Relaxed structures: Fm-3m Ba2MgWO6(100) on F-43m SiGe(110)

2 cells of Ba2MgWO6(100) on 3 of SiGe(110), with [011] along [001]; the film is strained by +2.7% and −3.1% in the plane and +0.4% along its normal. The learned potential PET-MAD placed the film on the substrate, for up to three pairs of terminations. DFT then relaxed up to 6 Å on each side of the interface, with the rest of the substrate held and the rest of the film rigid, and the same atoms of each slab alone.

The interface (20 Ba, 36 Ge, 6 H, 10 Mg, 60 O, 36 Si and 10 W atoms), relaxed in r2SCAN+rVV10:
178
Lattice="0 5.5305 0 -11.7319 0 0 0 0 57.6" pbc="T T F"
H -9.77 3.64 6.836
H -5.859 3.64 6.836
H -1.949 3.64 6.836
H -11.718 0.519 6.866
H -7.808 0.519 6.866
H -3.897 0.519 6.866
Si -11.725 1.399 8.073
Si -7.814 1.399 8.073
Si -3.903 1.399 8.073
Ge -9.769 2.748 8.088
Ge -5.858 2.748 8.088
Ge -1.948 2.748 8.088
Ge -11.725 0.002 10.008
Ge -7.814 0.002 10.008
Ge -3.903 0.002 10.008
Si -9.771 4.153 10.007
Si -5.86 4.153 10.007
Si -1.95 4.153 10.007
Si -11.729 1.384 11.961
Si -7.819 1.384 11.961
Si -3.908 1.384 11.961
Ge -9.773 2.767 11.963
Ge -5.862 2.767 11.963
Ge -1.952 2.767 11.963
Ge -7.821 0 13.916
Ge -3.911 0 13.916
Ge 0 0 13.916
Si -9.777 4.148 13.916
Si -5.866 4.148 13.916
Si -1.955 4.148 13.916
Si -7.821 1.383 15.872
Si -3.911 1.383 15.872
Si 0 1.383 15.872
Ge -9.777 2.765 15.872
Ge -5.866 2.765 15.872
Ge -1.955 2.765 15.872
Ge -7.821 0 17.827
Ge -3.911 0 17.827
Ge 0 0 17.827
Si -9.777 4.148 17.827
Si -5.866 4.148 17.827
Si -1.955 4.148 17.827
Si -7.821 1.383 19.782
Si -3.911 1.383 19.782
Si 0 1.383 19.782
Ge -9.777 2.765 19.782
Ge -5.866 2.765 19.782
Ge -1.955 2.765 19.782
Ge -7.821 0 21.738
Ge -3.911 0 21.738
Ge 0 0 21.738
Si -9.777 4.148 21.738
Si -5.866 4.148 21.738
Si -1.955 4.148 21.738
Si -7.821 1.383 23.693
Si -3.911 1.383 23.693
Si 0 1.383 23.693
Ge -9.777 2.765 23.693
Ge -5.866 2.765 23.693
Ge -1.955 2.765 23.693
Si -5.867 4.197 25.593
Ge -7.86 5.518 25.631
Ge -3.873 5.517 25.631
Ge -0.001 0.019 25.667
Si -9.802 4.116 25.71
Si -1.931 4.115 25.71
Ge -5.867 2.673 27.46
Si -7.852 1.388 27.556
Si -3.882 1.387 27.556
Si -0.001 1.343 27.68
Ge -9.803 2.782 27.752
Ge -1.932 2.782 27.753
Si -5.866 4.496 28.887
Ge -7.735 0.16 29.596
Ge -3.997 0.162 29.598
Ge 0 0.062 29.656
Si -9.659 4.261 29.696
Si -2.073 4.262 29.699
O -9.425 3.665 31.251
O -2.306 3.669 31.255
Ba -8.957 1.41 32.311
Ba -2.76 1.407 32.309
Ba -5.856 4.211 32.286
Ba -11.727 4.129 32.448
O -5.861 1.503 32.52
O -11.725 1.482 32.671
O -7.259 0.04 34.339
O -4.459 0.041 34.337
W -5.859 1.42 34.357
O -7.278 2.773 34.395
O -4.441 2.773 34.394
O -10.315 0.04 34.48
O -1.403 0.04 34.48
W -11.725 1.39 34.517
O -1.406 2.75 34.536
O -10.312 2.75 34.535
Mg -8.792 4.163 34.666
Mg -2.927 4.162 34.666
O -5.859 1.407 36.342
O -11.725 1.395 36.466
Ba -8.767 1.408 36.502
Ba -2.951 1.408 36.502
Ba -5.859 4.176 36.506
Ba -11.725 4.16 36.57
O -8.767 4.182 36.64
O -2.953 4.182 36.64
Mg -11.725 1.409 38.573
Mg -5.859 1.409 38.573
O -10.178 2.831 38.573
O -7.416 2.84 38.572
O -4.312 2.831 38.573
O -1.55 2.84 38.572
W -8.792 4.175 38.573
W -2.926 4.175 38.573
O -10.168 5.509 38.574
O -7.405 5.518 38.573
O -4.303 5.509 38.574
O -1.54 5.518 38.573
O -8.792 4.174 40.51
O -2.926 4.174 40.51
Ba -8.792 1.409 40.615
Ba -2.926 1.409 40.615
Ba -11.726 4.174 40.586
Ba -5.86 4.174 40.586
O -11.726 1.41 40.692
O -5.86 1.41 40.692
O -10.349 0.075 42.628
O -7.245 0.066 42.629
O -4.483 0.075 42.628
O -1.379 0.066 42.629
W -11.725 1.409 42.629
W -5.859 1.409 42.629
O -7.236 2.744 42.63
O -1.37 2.744 42.63
O -10.339 2.753 42.629
O -4.473 2.753 42.629
Mg -8.792 4.175 42.629
Mg -2.926 4.175 42.629
O -11.725 1.409 44.566
Ba -8.793 1.409 44.642
O -5.859 1.409 44.566
Ba -2.927 1.409 44.642
Ba -11.725 4.175 44.671
O -8.793 4.175 44.748
Ba -5.859 4.175 44.671
O -2.927 4.175 44.748
Mg -11.726 1.409 46.629
Mg -5.86 1.409 46.629
O -10.172 2.833 46.679
O -7.412 2.832 46.678
O -4.306 2.833 46.679
O -1.546 2.832 46.678
W -8.793 4.175 46.687
W -2.927 4.175 46.687
O -10.173 5.513 46.679
O -7.41 5.513 46.681
O -4.307 5.513 46.679
O -1.544 5.513 46.681
O -8.792 4.172 48.623
O -2.926 4.172 48.623
O -11.722 1.409 48.72
O -5.856 1.409 48.72
Ba -11.722 4.175 48.734
Ba -5.856 4.175 48.734
Ba -8.788 1.41 48.796
Ba -2.922 1.41 48.796
W -11.721 1.409 50.552
W -5.855 1.409 50.552
O -10.375 0.093 50.726
O -7.203 0.096 50.727
O -4.509 0.093 50.726
O -1.337 0.096 50.727
O -10.375 2.721 50.733
O -7.203 2.721 50.726
O -4.509 2.721 50.733
O -1.337 2.721 50.726
Mg -8.789 4.175 50.716
Mg -2.923 4.175 50.716

The strained slab of Fm-3m Ba2MgWO6(100) alone (20 Ba, 10 Mg, 60 O and 10 W atoms), relaxed in r2SCAN+rVV10:
100
Lattice="0 5.5305 0 -11.7319 0 0 0 0 32" pbc="T T F"
O -8.924 4.157 6.825
O -3.054 4.162 6.827
O -11.698 1.404 7.031
Ba -8.774 1.409 7.016
O -5.831 1.404 7.03
Ba -2.907 1.406 7.019
Ba -11.618 4.168 6.979
Ba -5.747 4.168 6.978
O -7.235 0.062 8.941
O -1.369 0.061 8.943
O -7.235 2.744 8.944
O -1.369 2.743 8.945
Mg -8.784 4.168 8.87
Mg -2.918 4.168 8.873
O -10.344 0.066 8.982
O -4.478 0.066 8.982
W -11.722 1.402 8.965
W -5.857 1.402 8.964
O -10.343 2.738 8.985
O -4.477 2.739 8.983
O -5.878 1.401 10.901
O -0.011 1.401 10.902
Ba -8.79 1.402 10.987
Ba -2.925 1.402 10.986
Ba -11.726 4.167 11.029
Ba -5.861 4.167 11.028
O -8.787 4.168 11.09
O -2.921 4.168 11.09
Mg -11.726 1.402 13.02
Mg -5.86 1.402 13.02
O -10.179 2.824 13.02
O -7.417 2.833 13.019
O -4.313 2.824 13.02
O -1.551 2.833 13.019
W -8.793 4.167 13.02
W -2.927 4.167 13.02
O -10.169 5.502 13.021
O -7.406 5.511 13.02
O -4.303 5.502 13.021
O -1.54 5.511 13.02
Ba -11.726 4.167 15.033
O -8.793 4.167 14.957
Ba -5.861 4.167 15.033
O -2.926 4.167 14.957
O -11.726 1.403 15.139
Ba -8.792 1.402 15.062
O -5.861 1.403 15.139
Ba -2.926 1.402 15.062
O -10.35 0.068 17.075
O -7.246 0.059 17.076
O -4.484 0.068 17.075
O -1.38 0.059 17.076
W -11.726 1.402 17.076
W -5.86 1.402 17.076
O -10.339 2.745 17.076
O -7.236 2.737 17.077
O -4.473 2.745 17.076
O -1.37 2.737 17.077
Mg -8.793 4.167 17.076
Mg -2.927 4.167 17.076
O -11.726 1.402 19.012
O -5.859 1.402 19.012
Ba -8.793 1.402 19.089
Ba -2.928 1.402 19.089
Ba -11.725 4.168 19.118
Ba -5.859 4.168 19.118
O -8.793 4.168 19.195
O -2.928 4.168 19.195
Mg -11.727 1.402 21.076
Mg -5.861 1.402 21.076
O -10.173 2.826 21.126
O -7.413 2.825 21.125
O -4.307 2.826 21.126
O -1.547 2.825 21.125
W -8.793 4.167 21.134
W -2.928 4.167 21.134
O -10.174 5.506 21.126
O -7.41 5.505 21.128
O -4.308 5.506 21.126
O -1.544 5.505 21.128
O -8.793 4.165 23.07
O -2.927 4.165 23.07
O -11.723 1.402 23.167
Ba -8.789 1.403 23.243
O -5.857 1.402 23.167
Ba -2.923 1.403 23.243
Ba -11.723 4.168 23.181
Ba -5.857 4.168 23.181
W -11.722 1.401 24.999
W -5.856 1.401 24.999
O -10.376 0.085 25.173
O -7.204 0.089 25.174
O -4.51 0.085 25.173
O -1.338 0.089 25.174
O -10.376 2.714 25.18
O -7.203 2.714 25.172
O -4.51 2.714 25.18
O -1.337 2.714 25.172
Mg -8.79 4.168 25.163
Mg -2.924 4.168 25.163

The interface (20 Ba, 36 Ge, 6 H, 10 Mg, 60 O, 36 Si and 10 W atoms), relaxed in r2SCAN+rVV10:
178
Lattice="0 5.5305 0 -11.7319 0 0 0 0 57.6" pbc="T T F"
H -9.77 3.64 6.531
H -5.859 3.64 6.531
H -1.949 3.64 6.531
H -11.718 0.519 6.56
H -7.808 0.519 6.56
H -3.897 0.519 6.56
Si -11.725 1.399 7.768
Si -7.814 1.399 7.768
Si -3.903 1.399 7.768
Ge -9.769 2.748 7.783
Ge -5.858 2.748 7.783
Ge -1.948 2.748 7.783
Ge -11.725 0.002 9.703
Ge -7.814 0.002 9.703
Ge -3.903 0.002 9.703
Si -9.771 4.153 9.702
Si -5.86 4.153 9.702
Si -1.95 4.153 9.702
Si -11.729 1.384 11.656
Si -7.819 1.384 11.656
Si -3.908 1.384 11.656
Ge -9.773 2.767 11.658
Ge -5.862 2.767 11.658
Ge -1.952 2.767 11.658
Ge -7.821 0 13.611
Ge -3.911 0 13.611
Ge 0 0 13.611
Si -9.777 4.148 13.611
Si -5.866 4.148 13.611
Si -1.955 4.148 13.611
Si -7.821 1.383 15.567
Si -3.911 1.383 15.567
Si 0 1.383 15.567
Ge -9.777 2.765 15.567
Ge -5.866 2.765 15.567
Ge -1.955 2.765 15.567
Ge -7.821 0 17.522
Ge -3.911 0 17.522
Ge 0 0 17.522
Si -9.777 4.148 17.522
Si -5.866 4.148 17.522
Si -1.955 4.148 17.522
Si -7.821 1.383 19.477
Si -3.911 1.383 19.477
Si 0 1.383 19.477
Ge -9.777 2.765 19.477
Ge -5.866 2.765 19.477
Ge -1.955 2.765 19.477
Ge -7.821 0 21.433
Ge -3.911 0 21.433
Ge 0 0 21.433
Si -9.777 4.148 21.433
Si -5.866 4.148 21.433
Si -1.955 4.148 21.433
Si -7.821 1.383 23.388
Si -3.911 1.383 23.388
Si 0 1.383 23.388
Ge -9.777 2.765 23.388
Ge -5.866 2.765 23.388
Ge -1.955 2.765 23.388
Si -5.868 4.202 25.317
Ge -7.854 5.527 25.303
Ge -3.881 5.527 25.302
Si -9.793 4.101 25.421
Si -1.943 4.101 25.421
Ge -0.002 5.511 25.375
Si -7.774 1.442 27.208
Si -3.963 1.442 27.206
Ge -5.868 2.889 27.293
Si -0.003 1.23 27.427
Ge -9.826 2.696 27.45
Ge -1.911 2.696 27.45
Ge -7.641 5.073 28.548
Ge -4.103 5.072 28.546
Si -9.736 4.275 29.339
Si -2.008 4.274 29.339
Ge -0.006 0.153 29.592
Si -5.872 3.928 29.611
O -9.16 3.928 30.892
O -2.585 3.928 30.891
Ba -8.798 1.351 30.969
Ba -2.951 1.35 30.968
O -7.472 2.712 32.846
O -4.276 2.712 32.845
O -7.472 5.411 32.792
O -4.276 5.41 32.791
W -8.856 4.062 32.917
W -2.892 4.062 32.916
O -10.171 5.428 32.929
O -1.576 5.428 32.928
Mg -5.874 1.302 32.971
Mg -0.008 1.285 32.978
O -10.183 2.68 32.999
O -1.565 2.68 32.999
O -8.778 4.077 34.811
Ba -5.874 4.061 34.799
O -2.97 4.077 34.811
Ba -0.008 4.051 34.861
Ba -8.812 1.297 34.956
O -5.875 1.289 34.992
Ba -2.936 1.297 34.956
O -0.009 1.276 35.026
W -5.874 1.291 36.944
W -0.008 1.291 36.944
O -10.354 2.634 36.944
O -7.251 2.625 36.945
O -4.488 2.634 36.944
O -1.385 2.625 36.945
Mg -8.807 4.056 36.944
Mg -2.941 4.056 36.944
O -10.364 5.487 36.943
O -7.26 5.478 36.944
O -4.498 5.487 36.943
O -1.394 5.478 36.944
O -5.874 1.29 38.88
O -0.008 1.29 38.88
Ba -8.808 1.29 38.957
Ba -2.942 1.29 38.957
Ba -5.874 4.056 38.986
Ba -0.008 4.056 38.986
O -8.808 4.056 39.063
O -2.942 4.056 39.063
Mg -5.874 1.291 40.999
Mg -0.008 1.291 40.999
O -10.193 2.712 41
O -7.431 2.721 40.999
O -4.327 2.712 41
O -1.565 2.721 40.999
W -8.807 4.056 40.999
W -2.941 4.056 40.999
O -10.184 5.391 41.001
O -7.421 5.399 40.999
O -4.318 5.391 41.001
O -1.555 5.399 40.999
O -8.807 4.056 42.936
O -2.941 4.056 42.936
Ba -8.807 1.291 43.042
Ba -2.941 1.291 43.042
Ba -5.875 4.055 43.013
Ba -0.009 4.055 43.013
O -5.875 1.291 43.119
O -0.009 1.291 43.119
W -5.874 1.291 45.055
W -0.008 1.291 45.055
O -10.354 2.634 45.055
O -7.251 2.625 45.056
O -4.488 2.634 45.055
O -1.385 2.625 45.056
Mg -8.807 4.056 45.055
Mg -2.941 4.056 45.055
O -10.364 5.487 45.054
O -7.26 5.478 45.055
O -4.498 5.487 45.054
O -1.394 5.478 45.055
O -5.872 1.288 46.975
O -0.006 1.288 46.975
Ba -8.808 1.293 47.065
Ba -2.942 1.293 47.065
O -8.809 4.057 47.229
Ba -5.876 4.057 47.174
O -2.943 4.057 47.229
Ba -0.01 4.057 47.174
Mg -5.87 1.29 48.949
Mg -0.004 1.29 48.949
O -7.434 2.664 49.149
O -1.567 2.664 49.149
O -10.176 2.662 49.162
O -4.31 2.662 49.162
W -8.81 4.057 49.21
W -2.944 4.057 49.21
O -10.18 5.444 49.165
O -7.436 5.448 49.152
O -4.314 5.444 49.165
O -1.57 5.448 49.152
Ba -8.778 1.291 50.962
Ba -2.912 1.291 50.962
O -8.793 4.053 51.052
O -2.927 4.053 51.052

The strained slab of Fm-3m Ba2MgWO6(100) alone (20 Ba, 10 Mg, 60 O and 10 W atoms), relaxed in r2SCAN+rVV10:
100
Lattice="0 5.5305 0 -11.7319 0 0 0 0 33.6" pbc="T T F"
O -8.807 4.078 6.742
O -2.94 4.078 6.742
Ba -8.809 1.317 6.839
Ba -2.938 1.316 6.839
O -10.178 2.687 8.635
O -7.438 2.688 8.634
O -4.312 2.687 8.634
O -1.573 2.687 8.635
W -8.809 4.081 8.589
W -2.945 4.081 8.589
O -10.179 5.471 8.636
O -7.439 5.472 8.632
O -4.314 5.47 8.635
O -1.573 5.472 8.633
Mg -5.876 1.315 8.854
Mg -0.01 1.316 8.855
O -8.809 4.08 10.568
Ba -5.876 4.081 10.622
O -2.944 4.08 10.568
Ba -0.01 4.081 10.62
Ba -8.808 1.316 10.739
Ba -2.942 1.316 10.739
O -5.876 1.314 10.819
O -0.01 1.314 10.819
W -5.876 1.315 12.744
W -0.01 1.315 12.744
O -7.252 2.649 12.745
O -1.386 2.649 12.745
O -10.355 2.658 12.744
O -4.489 2.658 12.744
Mg -8.809 4.08 12.744
Mg -2.943 4.08 12.744
O -10.366 5.51 12.743
O -7.262 5.502 12.744
O -4.5 5.51 12.743
O -1.396 5.502 12.744
O -5.875 1.314 14.681
O -0.009 1.314 14.681
Ba -8.809 1.314 14.757
Ba -2.944 1.314 14.757
Ba -5.875 4.08 14.787
Ba -0.009 4.08 14.787
O -8.809 4.08 14.863
O -2.943 4.08 14.863
Mg -5.876 1.315 16.8
Mg -0.01 1.315 16.8
O -10.195 2.736 16.8
O -7.433 2.745 16.799
O -4.329 2.736 16.8
O -1.567 2.745 16.799
W -8.809 4.08 16.8
W -2.943 4.08 16.8
O -10.185 5.415 16.801
O -7.422 5.423 16.8
O -4.319 5.415 16.801
O -1.556 5.423 16.8
O -8.808 4.079 18.736
O -2.942 4.079 18.736
Ba -8.808 1.315 18.842
Ba -2.942 1.315 18.842
Ba -5.877 4.079 18.813
Ba -0.011 4.079 18.813
O -5.876 1.315 18.919
O -0.01 1.315 18.919
W -5.876 1.315 20.855
W -0.01 1.315 20.855
O -7.252 2.649 20.857
O -1.386 2.649 20.857
O -10.355 2.658 20.855
O -4.489 2.658 20.855
Mg -8.809 4.08 20.855
Mg -2.943 4.08 20.855
O -10.366 5.51 20.855
O -7.262 5.502 20.856
O -4.5 5.51 20.855
O -1.396 5.502 20.856
O -5.873 1.312 22.775
O -0.007 1.312 22.775
Ba -8.809 1.316 22.866
Ba -2.943 1.316 22.866
O -8.811 4.081 23.029
Ba -5.878 4.08 22.974
O -2.945 4.081 23.029
Ba -0.012 4.08 22.974
Mg -5.872 1.314 24.749
Mg -0.006 1.314 24.749
O -7.435 2.687 24.949
O -1.569 2.687 24.949
O -10.178 2.686 24.962
O -4.312 2.686 24.962
W -8.811 4.08 25.011
W -2.945 4.08 25.011
O -10.181 5.468 24.965
O -7.438 5.471 24.953
O -4.315 5.468 24.965
O -1.572 5.471 24.953
Ba -8.78 1.315 26.762
Ba -2.913 1.315 26.762
O -8.795 4.077 26.852
O -2.929 4.077 26.852

The interface (20 Ba, 36 Ge, 6 H, 10 Mg, 60 O, 36 Si and 10 W atoms), relaxed in r2SCAN+rVV10:
178
Lattice="0 5.5305 0 -11.7319 0 0 0 0 57.6" pbc="T T F"
H -11.718 0.519 7.085
H -7.808 0.519 7.085
H -3.897 0.519 7.085
H -9.77 3.64 7.055
H -5.859 3.64 7.055
H -1.949 3.64 7.055
Si -11.725 1.399 8.293
Si -7.814 1.399 8.293
Si -3.903 1.399 8.293
Ge -9.769 2.748 8.308
Ge -5.858 2.748 8.308
Ge -1.948 2.748 8.308
Ge -11.725 0.002 10.228
Ge -7.814 0.002 10.228
Ge -3.903 0.002 10.228
Si -9.771 4.153 10.227
Si -5.86 4.153 10.227
Si -1.95 4.153 10.227
Si -11.729 1.384 12.18
Si -7.819 1.384 12.18
Si -3.908 1.384 12.18
Ge -9.773 2.767 12.182
Ge -5.862 2.767 12.182
Ge -1.952 2.767 12.182
Ge -7.821 0 14.136
Ge -3.911 0 14.136
Ge 0 0 14.136
Si -9.777 4.148 14.136
Si -5.866 4.148 14.136
Si -1.955 4.148 14.136
Si -7.821 1.383 16.091
Si -3.911 1.383 16.091
Si 0 1.383 16.091
Ge -9.777 2.765 16.091
Ge -5.866 2.765 16.091
Ge -1.955 2.765 16.091
Ge -7.821 0 18.047
Ge -3.911 0 18.047
Ge 0 0 18.047
Si -9.777 4.148 18.047
Si -5.866 4.148 18.047
Si -1.955 4.148 18.047
Si -7.821 1.383 20.002
Si -3.911 1.383 20.002
Si 0 1.383 20.002
Ge -9.777 2.765 20.002
Ge -5.866 2.765 20.002
Ge -1.955 2.765 20.002
Ge -7.821 0 21.957
Ge -3.911 0 21.957
Ge 0 0 21.957
Si -9.777 4.148 21.957
Si -5.866 4.148 21.957
Si -1.955 4.148 21.957
Si -7.821 1.383 23.913
Si -3.911 1.383 23.913
Si 0 1.383 23.913
Ge -9.777 2.765 23.913
Ge -5.866 2.765 23.913
Ge -1.955 2.765 23.913
Ge -7.805 5.479 25.788
Ge -3.93 0.011 25.922
Ge -0.032 0.002 25.861
Si -5.844 4.122 25.867
Si -1.991 4.138 25.917
Si -9.798 4.166 25.863
Si -7.849 1.35 27.664
Si -0.032 1.46 27.754
Ge -9.749 2.729 27.775
Ge -5.905 2.746 27.831
Ge -2.026 2.735 27.902
Si -3.96 1.346 27.962
Ge -11.714 5.401 29.438
Si -9.706 4.214 29.622
Ge -7.907 0.266 29.714
Si -6.093 4.226 29.703
Si -1.813 4.04 29.901
Ge -3.86 5.338 29.92
O -10.045 3.745 31.248
O -1.458 3.417 31.39
O -3.913 0.359 31.759
Mg -8.041 1.696 32.001
W -11.225 5.143 32.026
Mg -2.588 1.881 32.101
W -5.499 4.413 32.125
O -4.114 3.191 32.227
O -0.944 0.668 32.292
O -9.919 0.788 32.256
O -6.634 0.341 32.394
O -6.884 3.196 32.525
O -11.341 4.307 33.702
Ba -2.54 4.596 34.039
Ba -5.396 1.764 34.218
Ba -8.306 4.574 34.171
O -5.276 4.551 34.179
O -8.432 1.81 34.33
O -2.503 1.852 34.281
Ba -11.294 1.864 34.37
O -9.785 0.466 36.237
O -7.006 0.452 36.231
O -3.834 0.464 36.245
O -1.079 0.474 36.19
W -8.357 1.808 36.225
W -2.499 1.819 36.229
O -6.985 3.139 36.234
O -9.759 3.171 36.249
O -1.094 3.166 36.227
Mg -5.402 4.557 36.202
O -3.851 3.143 36.283
Mg -11.298 4.58 36.342
O -8.353 1.805 38.174
O -2.487 1.805 38.174
Ba -11.287 1.805 38.251
Ba -5.421 1.805 38.251
Ba -8.353 4.571 38.28
Ba -2.487 4.571 38.28
O -11.287 4.571 38.357
O -5.421 4.571 38.357
O -9.9 0.384 40.294
O -6.797 0.375 40.294
O -4.034 0.384 40.294
O -0.931 0.375 40.294
Mg -8.353 1.806 40.293
Mg -2.487 1.806 40.293
O -9.91 3.236 40.292
O -6.806 3.227 40.294
O -4.044 3.236 40.292
O -0.94 3.227 40.294
W -11.286 4.571 40.294
W -5.42 4.571 40.294
O -11.286 4.571 42.23
O -5.42 4.571 42.23
Ba -11.286 1.806 42.336
Ba -5.42 1.806 42.336
Ba -8.354 4.57 42.307
Ba -2.488 4.57 42.307
O -8.354 1.806 42.413
O -2.488 1.806 42.413
O -9.739 0.462 44.349
O -6.977 0.471 44.348
O -3.873 0.462 44.349
O -1.111 0.471 44.348
W -8.353 1.806 44.349
W -2.487 1.806 44.349
O -6.967 3.149 44.349
O -1.101 3.149 44.349
Mg -11.286 4.571 44.349
Mg -5.42 4.571 44.349
O -9.73 3.14 44.35
O -3.864 3.14 44.35
Ba -11.287 1.806 46.347
O -8.351 1.803 46.274
Ba -5.421 1.806 46.347
O -2.485 1.803 46.274
Ba -8.35 4.572 46.388
Ba -2.484 4.572 46.388
O -11.285 4.571 46.464
O -5.419 4.571 46.464
O -9.905 0.377 48.406
O -6.795 0.38 48.404
O -4.039 0.377 48.406
O -0.929 0.38 48.404
O -9.91 3.228 48.404
O -6.797 3.232 48.405
O -4.044 3.228 48.404
O -0.931 3.232 48.405
W -11.284 4.571 48.399
W -5.418 4.571 48.399
Mg -8.354 1.806 48.498
Mg -2.488 1.806 48.498
O -11.287 4.57 50.333
O -5.421 4.57 50.333
Ba -11.282 1.806 50.378
Ba -5.416 1.806 50.378
Ba -8.346 4.577 50.355
Ba -2.48 4.577 50.355
O -8.355 1.796 50.545
O -2.489 1.796 50.545

The strained slab of Fm-3m Ba2MgWO6(100) alone (20 Ba, 10 Mg, 60 O and 10 W atoms), relaxed in r2SCAN+rVV10:
100
Lattice="0 5.5305 0 -11.7319 0 0 0 0 32" pbc="T T F"
O -9.98 0.34 6.826
O -6.807 0.34 6.829
O -4.115 0.34 6.825
O -0.942 0.34 6.828
Mg -8.394 1.793 6.839
Mg -2.528 1.792 6.839
O -9.98 3.244 6.827
O -6.807 3.244 6.826
O -4.114 3.243 6.827
O -0.941 3.244 6.827
W -11.327 4.557 7.007
W -5.461 4.557 7.007
Ba -11.327 1.792 8.827
Ba -5.462 1.792 8.827
O -11.326 4.557 8.834
Ba -8.394 4.558 8.758
O -5.46 4.557 8.834
Ba -2.528 4.558 8.758
O -8.395 1.792 8.931
O -2.529 1.792 8.931
O -9.776 0.451 10.874
O -7.014 0.451 10.873
O -3.91 0.451 10.874
O -1.148 0.451 10.874
W -8.395 1.792 10.871
W -2.529 1.792 10.87
O -9.776 3.133 10.875
O -7.013 3.132 10.873
O -3.91 3.133 10.875
O -1.147 3.132 10.873
Mg -11.328 4.557 10.93
Mg -5.462 4.557 10.93
O -8.394 1.792 12.808
O -2.529 1.792 12.808
Ba -11.329 1.792 12.884
Ba -5.463 1.792 12.884
Ba -8.394 4.558 12.914
Ba -2.528 4.558 12.914
O -11.328 4.558 12.99
O -5.463 4.558 12.99
O -9.941 0.37 14.927
O -6.838 0.362 14.928
O -4.075 0.37 14.927
O -0.972 0.362 14.928
Mg -8.395 1.792 14.927
Mg -2.529 1.792 14.927
O -9.952 3.223 14.926
O -6.848 3.214 14.927
O -4.086 3.223 14.926
O -0.982 3.214 14.927
W -11.328 4.558 14.927
W -5.462 4.558 14.927
O -11.327 4.557 16.863
Ba -8.396 4.557 16.94
O -5.461 4.557 16.863
Ba -2.53 4.557 16.94
Ba -11.327 1.792 16.969
O -8.395 1.793 17.046
Ba -5.461 1.792 16.969
O -2.53 1.793 17.046
O -9.781 0.449 18.983
O -3.915 0.449 18.983
O -7.019 0.458 18.981
O -1.153 0.458 18.981
W -8.395 1.792 18.982
W -2.529 1.792 18.982
O -9.771 3.127 18.983
O -7.008 3.136 18.982
O -3.905 3.127 18.983
O -1.142 3.136 18.982
Mg -11.328 4.558 18.982
Mg -5.462 4.558 18.982
O -8.393 1.79 20.907
O -2.527 1.79 20.907
Ba -11.329 1.793 20.98
Ba -5.463 1.793 20.98
Ba -8.391 4.559 21.021
Ba -2.525 4.559 21.021
O -11.327 4.557 21.098
O -5.461 4.557 21.098
O -9.946 0.363 23.039
O -6.837 0.366 23.037
O -4.08 0.363 23.039
O -0.971 0.366 23.037
O -9.952 3.214 23.037
O -6.839 3.218 23.038
O -4.086 3.214 23.037
O -0.973 3.218 23.038
W -11.326 4.558 23.032
W -5.46 4.558 23.032
Mg -8.396 1.793 23.131
Mg -2.53 1.793 23.131
Ba -11.324 1.793 25.011
Ba -5.458 1.793 25.011
O -11.329 4.557 24.966
Ba -8.388 4.563 24.988
O -5.463 4.557 24.966
Ba -2.522 4.563 24.988
O -8.396 1.783 25.178
O -2.53 1.783 25.178
